Relaxed structures from a DFT study of H on N's site at the threading screw (c-type) dislocation in GaN (P63mc)

They can include metastable forms and reference structures, such as a clean host or a free molecule. Learned potentials proposed many of the starting structures, and made any amorphous part.

The defect in the dipole's cell (Ga336HN335), relaxed in r2SCAN:
672
Lattice="17.5781 -19.2567 2.5678 20.6375 19.2567 -2.5087 0 0 10.3674" pbc="T T T"
N 15.397 13.286 -1.374
N 16.971 10.53 -1.33
N 23.314 10.565 -1.311
N 24.901 13.327 -1.299
N 20.143 10.551 -1.242
N 18.559 13.307 -1.182
N 21.73 13.322 -1.162
N 23.305 16.091 -0.994
Ga 13.748 8.7 -0.904
Ga 26.522 8.727 -0.908
N 20.137 16.078 -0.947
Ga 15.354 11.444 -0.784
Ga 15.34 5.951 -0.651
Ga 24.915 5.998 -0.694
Ga 16.942 8.701 -0.675
Ga 23.328 8.732 -0.675
Ga 24.929 11.475 -0.742
Ga 20.135 8.718 -0.597
Ga 18.542 11.456 -0.612
Ga 21.735 11.47 -0.599
Ga 16.951 14.199 -0.559
Ga 18.536 5.965 -0.505
Ga 21.727 5.982 -0.515
Ga 20.138 14.209 -0.457
Ga 23.33 14.22 -0.513
N 4.256 3.243 -0.254
Ga 16.945 3.215 -0.321
Ga 20.132 3.23 -0.273
Ga 23.314 3.25 -0.345
Ga 18.544 16.953 -0.237
Ga 21.72 16.963 -0.227
Ga 12.196 0.461 0.022
Ga 15.378 0.467 -0.004
Ga 18.556 0.473 0.011
Ga 21.722 0.491 0.022
Ga 24.881 0.515 -0.008
N 32.826 3.207 -0.028
N 7.5 3.233 0.059
N 9.267 0.388 0.233
Ga 2.64 2.289 0.227
Ga 17.002 -2.285 0.327
Ga 23.379 -2.26 0.41
Ga 5.833 2.287 0.351
Ga 34.468 2.263 0.366
N 31.232 5.974 0.433
Ga 13.822 -2.286 0.48
N 9.053 5.953 0.509
N 28.27 -3.156 0.552
Ga 26.585 -2.202 0.64
Ga 31.251 2.243 0.612
N 29.621 3.243 0.565
N 10.619 8.707 0.709
N 29.656 8.731 0.709
N 29.795 -5.95 0.842
Ga 24.982 -5.013 0.804
N 8.951 -3.149 0.77
N 10.74 3.217 0.812
Ga 32.865 5.012 0.81
N 7.433 -5.928 0.908
Ga 12.243 -5.027 0.901
Ga 10.635 -2.246 0.934
Ga 9.052 2.386 0.874
Ga 7.395 5.033 0.876
N 28.058 5.972 0.888
N 12.219 5.948 0.98
N 26.484 8.735 1.049
Ga 10.65 -7.776 1.126
Ga 26.568 -7.78 1.101
N 13.79 8.7 1.052
Ga 28.154 -4.996 1.227
N 31.439 -3.205 1.179
Ga 8.985 7.78 1.16
N 15.393 11.437 1.169
N 24.901 11.498 1.214
N 5.821 -3.166 1.31
N 26.406 3.256 1.315
Ga 29.707 5.014 1.259
N 15.366 5.923 1.306
N 24.882 5.982 1.261
N 16.962 8.688 1.279
N 23.305 8.731 1.278
N 18.554 11.464 1.342
Ga 9.065 -4.988 1.353
N 13.795 3.14 1.443
Ga 10.581 5.025 1.397
N 18.543 5.936 1.45
N 21.718 5.954 1.439
N 20.134 8.709 1.357
N 21.725 11.484 1.354
N 16.98 14.221 1.396
N 23.313 14.253 1.442
Ga 7.48 -7.774 1.483
Ga 29.74 -7.79 1.469
N 34.555 -3.187 1.531
Ga 12.162 7.788 1.549
Ga 28.116 7.801 1.514
N 20.142 14.237 1.496
Ga 29.816 -2.284 1.606
H 29.357 0.248 1.619
N 16.961 3.169 1.636
N 23.294 3.191 1.611
Ga 31.353 -5.058 1.714
N 7.168 -0.373 1.659
Ga 27.949 2.146 1.668
N 20.132 3.185 1.683
Ga 13.756 10.537 1.663
Ga 26.525 10.565 1.701
N 18.554 16.992 1.717
N 21.721 17.002 1.728
Ga 5.881 -5.033 1.777
N 1.05 -0.412 1.849
N 4.178 -0.391 1.802
Ga 26.517 5.091 1.793
Ga 15.344 7.785 1.849
Ga 24.924 7.825 1.833
Ga 7.402 -2.255 1.884
N 33.021 -0.402 1.859
N 36.127 -0.42 1.915
Ga 13.747 5.029 1.875
Ga 16.953 10.526 1.902
Ga 23.334 10.565 1.92
Ga 15.377 13.25 1.861
Ga 24.933 13.317 1.93
N 12.247 0.292 1.977
N 15.404 0.396 1.951
N 18.568 0.422 1.967
N 21.728 0.436 1.981
N 24.897 0.423 1.975
Ga 18.542 7.793 2.001
Ga 21.735 7.811 1.997
Ga 20.142 10.549 1.989
Ga 18.549 13.287 2.048
N 29.977 -0.417 2.073
Ga 12.224 2.22 2.057
Ga 16.943 5.045 2.103
Ga 23.329 5.073 2.073
Ga 21.738 13.304 2.068
N 18.621 -16.021 2.243
Ga 4.259 -2.28 2.183
Ga 32.953 -2.305 2.169
N 2.63 2.353 2.183
Ga 20.136 5.058 2.164
Ga 23.329 16.057 2.234
N 15.41 -16.029 2.291
N 17.009 -2.337 2.282
N 20.196 -2.325 2.274
Ga 8.808 0.343 2.307
Ga 15.371 2.289 2.322
Ga 24.904 2.35 2.271
N 34.465 2.339 2.328
N 5.811 2.381 2.301
Ga 20.136 16.042 2.283
N 13.833 -2.362 2.432
N 23.393 -2.318 2.374
Ga 18.547 2.304 2.403
Ga 21.724 2.323 2.405
N 17.006 -13.29 2.492
N 20.216 -13.283 2.507
N 18.609 -5.073 2.49
N 21.806 -5.064 2.549
N 13.793 -13.295 2.631
N 18.609 -10.55 2.603
N 17.009 -7.816 2.627
N 20.211 -7.808 2.622
N 15.416 -5.083 2.582
N 26.614 -2.338 2.626
Ga 2.619 0.463 2.586
Ga 5.726 0.475 2.582
N 31.261 2.373 2.594
N 23.428 -13.287 2.694
N 15.403 -10.556 2.672
N 21.816 -10.546 2.688
Ga 16.989 -0.454 2.705
Ga 20.147 -0.445 2.715
Ga 34.564 0.441 2.685
Ga 31.566 0.511 2.713
Ga 37.692 0.455 2.663
Ga 17.025 -16.973 2.792
N 13.812 -7.819 2.784
N 23.411 -7.803 2.769
N 25.002 -5.066 2.762
Ga 13.838 -0.461 2.754
Ga 23.275 -0.427 2.758
N 8.967 2.27 2.83
N 7.424 5.063 2.83
N 32.848 5.073 2.769
N 12.201 -10.539 2.888
N 25.016 -10.549 2.927
N 12.231 -5.094 2.853
N 10.679 -2.423 2.894
Ga 18.604 -3.205 2.986
Ga 21.781 -3.195 3.035
Ga 26.185 -0.558 2.961
Ga 4.209 3.215 2.973
Ga 15.418 -14.229 3.108
Ga 18.61 -14.221 3.052
Ga 21.796 -14.22 3.146
N 10.61 -7.774 3.083
N 26.6 -7.8 3.058
Ga 15.437 -3.214 3.067
Ga 10.716 -0.537 3.107
N 9.032 7.77 3.118
Ga 17.015 -11.474 3.228
Ga 20.201 -11.467 3.239
Ga 17.022 -5.966 3.204
Ga 20.2 -5.956 3.191
N 28.186 -5.063 3.185
Ga 24.959 -3.209 3.222
Ga 32.882 3.198 3.192
N 29.627 4.993 3.222
Ga 15.427 -8.726 3.333
Ga 18.61 -8.716 3.256
Ga 21.793 -8.711 3.331
Ga 23.378 -5.953 3.331
N 9.011 -4.993 3.314
Ga 7.381 3.181 3.272
Ga 13.825 -11.477 3.368
Ga 23.384 -11.468 3.408
N 7.434 -7.755 3.441
N 29.783 -7.796 3.425
Ga 13.85 -5.98 3.377
Ga 12.3 -3.245 3.36
N 10.627 4.973 3.359
N 29.906 -2.547 3.544
N 12.203 7.756 3.507
N 28.068 7.781 3.472
Ga 12.237 -8.711 3.555
Ga 24.972 -8.714 3.554
Ga 26.553 -5.961 3.64
N 27.925 2.135 3.649
N 13.789 10.533 3.619
Ga 10.65 -11.473 3.651
Ga 10.655 -5.939 3.716
N 31.422 -5.1 3.664
N 5.848 -4.981 3.735
Ga 29.611 3.128 3.736
N 26.46 5.027 3.748
Ga 8.979 5.928 3.733
Ga 31.277 5.919 3.659
N 26.49 10.558 3.657
Ga 28.184 -3.25 3.788
N 7.433 -2.172 3.843
N 13.793 4.988 3.833
N 15.374 7.767 3.804
N 24.895 7.799 3.788
N 15.379 13.304 3.814
Ga 9.064 -8.7 3.882
Ga 28.149 -8.714 3.889
N 21.723 7.797 3.95
Ga 10.572 8.702 3.937
Ga 29.701 8.707 3.936
N 16.966 10.537 3.856
N 20.14 10.554 3.943
N 23.314 10.562 3.874
N 24.9 13.326 3.885
Ga 9.081 -3.169 3.975
N 12.24 2.177 4.003
Ga 10.564 3.139 4.004
N 23.299 5.04 4.027
N 18.551 7.782 3.954
N 18.55 13.314 4.003
N 21.726 13.324 4.022
Ga 29.749 -5.968 4.063
Ga 7.48 -5.934 4.136
N 32.983 -2.276 4.121
N 4.261 -2.232 4.14
Ga 29.769 -0.7 4.056
N 16.962 5.014 4.057
N 20.134 5.03 4.118
Ga 28.113 5.949 4.118
N 24.852 2.271 4.224
Ga 12.152 5.934 4.208
N 20.123 16.083 4.238
N 23.299 16.092 4.19
N 15.378 2.247 4.276
Ga 13.748 8.702 4.28
Ga 26.525 8.719 4.276
Ga 31.396 -3.318 4.438
N 18.55 2.266 4.358
N 21.716 2.278 4.358
Ga 15.347 11.455 4.4
Ga 24.93 11.472 4.442
Ga 5.901 -3.178 4.535
N 2.656 0.503 4.538
N 5.856 0.537 4.514
Ga 26.516 3.217 4.498
Ga 15.34 5.952 4.533
Ga 24.924 5.981 4.491
Ga 16.94 8.705 4.509
Ga 23.331 8.726 4.509
N 34.513 0.477 4.64
N 37.688 0.492 4.617
Ga 20.135 8.719 4.587
Ga 18.538 11.461 4.572
Ga 21.734 11.47 4.585
Ga 16.94 14.21 4.624
N 13.773 -0.511 4.71
N 16.969 -0.492 4.66
N 20.144 -0.483 4.669
N 23.295 -0.473 4.711
N 31.335 0.404 4.661
Ga 13.738 3.201 4.666
Ga 18.536 5.967 4.679
Ga 21.73 5.981 4.669
Ga 20.133 14.213 4.727
Ga 23.327 14.22 4.671
N 17.021 -16.916 4.75
Ga 34.531 -3.231 4.756
N 26.342 -0.492 4.827
Ga 23.316 3.252 4.839
N 18.594 -3.229 4.94
Ga 7.511 -0.404 4.899
Ga 28.01 0.442 4.877
N 4.256 3.244 4.931
Ga 16.945 3.216 4.864
Ga 20.132 3.231 4.913
Ga 18.525 16.957 4.948
N 18.609 -14.172 5.007
N 15.389 -3.236 5.023
N 21.797 -3.222 4.99
Ga 4.266 -0.449 5.037
Ga 21.712 16.964 4.958
N 15.409 -14.179 5.064
N 21.806 -14.164 5.1
N 20.21 -5.964 5.146
Ga 1.069 -0.461 5.08
Ga 32.917 -0.509 5.109
Ga 36.104 -0.476 5.15
N 10.466 -0.408 5.087
N 17.007 -11.442 5.182
N 20.21 -11.436 5.192
N 18.61 -8.704 5.21
N 17.003 -5.97 5.158
N 25.003 -3.224 5.181
Ga 12.195 0.461 5.206
Ga 15.376 0.468 5.181
Ga 18.553 0.473 5.198
Ga 21.711 0.491 5.219
N 7.5 3.233 5.244
N 32.812 3.204 5.153
N 13.803 -11.447 5.323
N 15.404 -8.709 5.287
N 21.814 -8.703 5.285
N 13.795 -5.969 5.334
N 23.415 -5.964 5.287
N 12.166 -3.21 5.324
Ga 24.828 0.551 5.253
N 23.413 -11.446 5.363
N 9.266 0.389 5.418
Ga 2.639 2.29 5.411
Ga 15.429 -16.057 5.518
Ga 18.611 -16.047 5.472
N 12.197 -8.71 5.512
N 25.016 -8.714 5.511
Ga 17 -2.286 5.512
Ga 20.183 -2.279 5.504
Ga 5.833 2.288 5.535
Ga 34.461 2.262 5.549
N 10.603 -11.479 5.61
N 26.616 -5.953 5.599
Ga 23.367 -2.263 5.597
N 31.222 5.949 5.617
Ga 17.013 -13.303 5.721
Ga 20.197 -13.295 5.737
N 10.591 -5.941 5.676
Ga 18.605 -5.038 5.721
N 28.23 -3.163 5.736
Ga 13.821 -2.286 5.665
N 29.548 3.171 5.714
N 9.053 5.955 5.693
Ga 18.606 -10.546 5.833
N 9.02 -8.707 5.839
N 28.197 -8.723 5.847
Ga 15.421 -5.043 5.812
Ga 21.791 -5.03 5.78
Ga 31.243 2.226 5.775
Ga 13.828 -13.308 5.856
Ga 23.379 -13.3 5.92
Ga 15.42 -10.553 5.901
Ga 21.792 -10.543 5.918
Ga 17.015 -7.796 5.858
Ga 20.201 -7.789 5.853
Ga 26.539 -2.265 5.887
N 10.62 8.71 5.894
N 29.653 8.723 5.892
Ga 13.829 -7.799 6.015
Ga 23.387 -7.788 6
N 29.787 -5.947 6.021
Ga 24.97 -5.024 6.001
N 8.95 -3.15 5.954
N 10.74 3.217 5.996
Ga 32.866 5.006 6.001
Ga 12.232 -10.558 6.115
N 7.432 -5.93 6.093
Ga 12.241 -5.029 6.085
Ga 10.634 -2.247 6.118
Ga 9.052 2.386 6.058
Ga 7.395 5.034 6.06
N 28.059 5.957 6.071
Ga 24.978 -10.552 6.155
N 12.22 5.949 6.164
N 13.791 8.702 6.235
N 26.485 8.727 6.232
Ga 10.648 -7.779 6.31
Ga 26.566 -7.783 6.288
Ga 8.986 7.782 6.344
Ga 28.149 -4.999 6.415
N 31.371 -3.16 6.374
Ga 29.702 4.987 6.426
N 24.894 5.956 6.443
N 15.39 11.446 6.352
N 24.902 11.494 6.397
Ga 9.064 -4.99 6.538
N 5.818 -3.167 6.494
N 26.482 3.168 6.457
N 15.368 5.924 6.49
N 16.962 8.69 6.462
N 20.136 8.708 6.54
N 23.311 8.721 6.462
N 18.554 11.465 6.525
N 21.727 11.48 6.538
N 13.797 3.14 6.627
Ga 10.582 5.026 6.581
N 18.547 5.935 6.634
N 21.724 5.949 6.623
N 16.981 14.226 6.577
N 23.314 14.251 6.625
Ga 7.479 -7.778 6.667
Ga 29.739 -7.786 6.652
N 34.524 -3.17 6.713
Ga 12.162 7.79 6.732
Ga 28.115 7.79 6.699
N 20.143 14.236 6.68
Ga 29.737 -2.187 6.777
N 7.166 -0.373 6.844
N 16.966 3.168 6.82
N 23.326 3.184 6.797
Ga 13.757 10.539 6.847
Ga 31.328 -5.033 6.897
N 28.236 0.35 6.872
N 20.145 3.181 6.868
Ga 26.525 10.559 6.884
N 18.56 16.993 6.9
N 21.724 17.002 6.911
Ga 5.88 -5.035 6.961
N 1.034 -0.41 7.034
N 4.171 -0.391 6.986
Ga 28.122 2.297 6.956
Ga 26.526 5.047 6.952
Ga 15.345 7.785 7.032
Ga 24.931 7.809 7.015
Ga 15.373 13.262 7.041
Ga 7.4 -2.255 7.068
N 32.887 -0.378 7.071
N 36.08 -0.413 7.105
N 15.408 0.396 7.136
Ga 13.748 5.029 7.059
Ga 16.952 10.529 7.085
Ga 23.336 10.559 7.103
Ga 24.934 13.315 7.113
N 29.523 -0.275 7.249
N 12.249 0.292 7.161
N 18.58 0.42 7.153
N 21.763 0.427 7.173
N 24.965 0.422 7.194
Ga 12.226 2.22 7.241
Ga 18.543 7.793 7.184
Ga 21.738 7.807 7.18
Ga 20.142 10.547 7.173
Ga 18.549 13.287 7.231
Ga 16.945 5.044 7.287
Ga 20.14 5.055 7.348
Ga 23.334 5.065 7.26
Ga 21.74 13.301 7.251
N 18.619 -16.021 7.428
Ga 4.255 -2.281 7.368
Ga 32.912 -2.292 7.359
N 2.626 2.353 7.367
Ga 23.331 16.056 7.417
N 15.405 -16.03 7.475
N 17.012 -2.337 7.466
N 20.203 -2.325 7.459
Ga 8.807 0.342 7.491
Ga 15.375 2.289 7.506
Ga 24.942 2.332 7.471
N 34.447 2.345 7.508
N 5.809 2.381 7.484
Ga 20.139 16.041 7.466
N 13.834 -2.363 7.616
N 23.407 -2.317 7.554
Ga 18.556 2.303 7.587
Ga 21.744 2.315 7.586
N 17.004 -13.29 7.676
N 20.216 -13.282 7.691
N 18.611 -5.072 7.674
N 21.81 -5.06 7.734
N 13.789 -13.299 7.814
N 18.609 -10.549 7.787
N 17.009 -7.816 7.811
N 20.212 -7.806 7.806
N 15.416 -5.083 7.766
N 26.638 -2.323 7.845
Ga 2.61 0.463 7.769
Ga 5.722 0.474 7.765
Ga 37.667 0.455 7.846
N 31.222 2.428 7.763
N 23.429 -13.285 7.878
N 15.401 -10.557 7.856
N 21.817 -10.543 7.872
Ga 13.841 -0.461 7.938
Ga 16.997 -0.454 7.889
Ga 20.17 -0.444 7.898
Ga 23.358 -0.427 7.943
Ga 34.495 0.447 7.867
Ga 31.361 0.549 7.869
Ga 17.022 -16.973 7.977
N 13.81 -7.822 7.968
N 23.414 -7.796 7.954
N 12.231 -5.095 8.037
N 25.009 -5.04 7.956
Ga 26.603 -0.401 7.98
N 8.966 2.27 8.013
N 7.424 5.062 8.013
N 32.847 5.078 7.957
N 12.195 -10.548 8.072
N 25.018 -10.544 8.111
N 10.679 -2.423 8.078
Ga 18.609 -14.221 8.237
N 26.604 -7.788 8.243
Ga 18.609 -3.203 8.169
Ga 21.796 -3.188 8.217
Ga 4.207 3.214 8.157
Ga 15.417 -14.23 8.293
Ga 21.796 -14.218 8.33
N 10.608 -7.777 8.267
Ga 15.439 -3.214 8.251
Ga 10.717 -0.538 8.29
N 9.032 7.771 8.302
Ga 17.015 -11.474 8.412
Ga 20.202 -11.466 8.423
Ga 18.611 -8.715 8.44
Ga 17.023 -5.965 8.388
Ga 20.204 -5.953 8.375
N 28.207 -5.046 8.374
Ga 24.996 -3.158 8.417
Ga 32.866 3.196 8.378
N 29.63 5.048 8.386
Ga 15.427 -8.727 8.517
Ga 21.796 -8.706 8.515
Ga 23.388 -5.94 8.515
N 9.011 -4.995 8.498
Ga 12.3 -3.246 8.544
Ga 7.38 3.18 8.455
N 10.626 4.973 8.543
Ga 13.823 -11.479 8.552
Ga 23.385 -11.465 8.592
N 7.434 -7.759 8.624
N 29.786 -7.791 8.609
Ga 13.85 -5.981 8.561
Ga 12.235 -8.716 8.738
Ga 24.976 -8.707 8.738
N 29.925 -2.42 8.739
N 12.202 7.755 8.69
N 28.066 7.799 8.655
Ga 10.644 -11.484 8.834
Ga 26.561 -5.943 8.82
N 31.414 -5.072 8.846
Ga 31.282 5.944 8.842
N 13.791 10.53 8.803
N 26.489 10.564 8.84
Ga 10.654 -5.942 8.9
N 5.848 -4.983 8.918
Ga 28.209 -3.22 8.95
N 27.934 2.317 8.883
N 26.445 5.061 8.91
Ga 8.979 5.927 8.917
N 7.434 -2.173 9.027
Ga 29.628 3.234 9.013
N 13.793 4.988 9.017
N 15.375 7.765 8.988
N 24.891 7.811 8.969
Ga 9.063 -8.705 9.066
Ga 28.151 -8.709 9.073
N 18.552 7.779 9.137
N 21.723 7.796 9.133
Ga 10.572 8.702 9.12
Ga 29.703 8.715 9.12
Ga 9.081 -3.17 9.158
N 12.24 2.177 9.186
Ga 10.564 3.138 9.187
N 16.962 5.013 9.241
N 23.298 5.042 9.213
Ga 29.754 -5.963 9.252
Ga 7.48 -5.936 9.319
N 33 -2.264 9.304
N 4.262 -2.233 9.323
N 20.133 5.029 9.301
Ga 28.104 5.971 9.297
Ga 29.674 -0.613 9.362
N 24.863 2.286 9.421
Ga 12.151 5.934 9.391
N 15.377 2.247 9.46
N 18.55 2.266 9.541
N 21.716 2.278 9.538
Ga 31.398 -3.284 9.61
Ga 5.902 -3.179 9.718
N 2.657 0.503 9.721
N 5.857 0.537 9.697
Ga 26.49 3.29 9.724
N 16.971 -0.492 9.843
N 31.322 0.426 9.827
N 34.518 0.487 9.813
N 37.691 0.494 9.797
Ga 13.738 3.201 9.85
N 17.012 -16.916 9.933
Ga 34.537 -3.229 9.942
N 13.774 -0.511 9.893
N 20.149 -0.482 9.851
N 23.305 -0.475 9.895
N 26.429 -0.458 9.945
N 18.597 -3.227 10.124
Ga 7.512 -0.404 10.082
N 15.407 -14.18 10.248
N 18.608 -14.173 10.191
N 15.391 -3.235 10.207
N 21.805 -3.219 10.175
Ga 4.267 -0.45 10.219
Ga 27.976 0.701 10.177
N 21.805 -14.164 10.283
N 17.005 -5.969 10.342
N 20.213 -5.963 10.329
Ga 1.071 -0.461 10.261
Ga 32.913 -0.493 10.264
Ga 36.104 -0.472 10.326
N 10.467 -0.407 10.269
N 17.008 -11.443 10.365
N 20.211 -11.436 10.376
N 18.611 -8.704 10.393
N 25.028 -3.2 10.377
N 13.805 -11.446 10.506
N 23.413 -11.445 10.546
N 15.405 -8.708 10.471
N 21.817 -8.701 10.469
N 13.796 -5.966 10.517
N 23.422 -5.957 10.471
N 12.168 -3.209 10.507
Ga 15.418 -16.06 10.701
Ga 18.606 -16.049 10.656
N 12.2 -8.704 10.694
N 25.018 -8.712 10.694
Ga 20.188 -2.278 10.684
N 10.608 -11.461 10.789
N 26.625 -5.948 10.779
Ga 17.012 -13.304 10.905
Ga 20.196 -13.295 10.92
N 10.592 -5.938 10.859
Ga 18.607 -5.037 10.903
Ga 13.829 -13.307 11.041
Ga 18.606 -10.546 11.017
N 9.021 -8.701 11.022
N 28.198 -8.723 11.03
Ga 17.016 -7.795 11.041
Ga 20.202 -7.789 11.036
Ga 15.423 -5.042 10.996
Ga 21.795 -5.029 10.961
Ga 23.378 -13.3 11.104
Ga 15.422 -10.552 11.085
Ga 21.793 -10.542 11.101
Ga 13.831 -7.796 11.198
Ga 23.39 -7.784 11.181
Ga 12.236 -10.55 11.299
Ga 24.979 -10.551 11.338
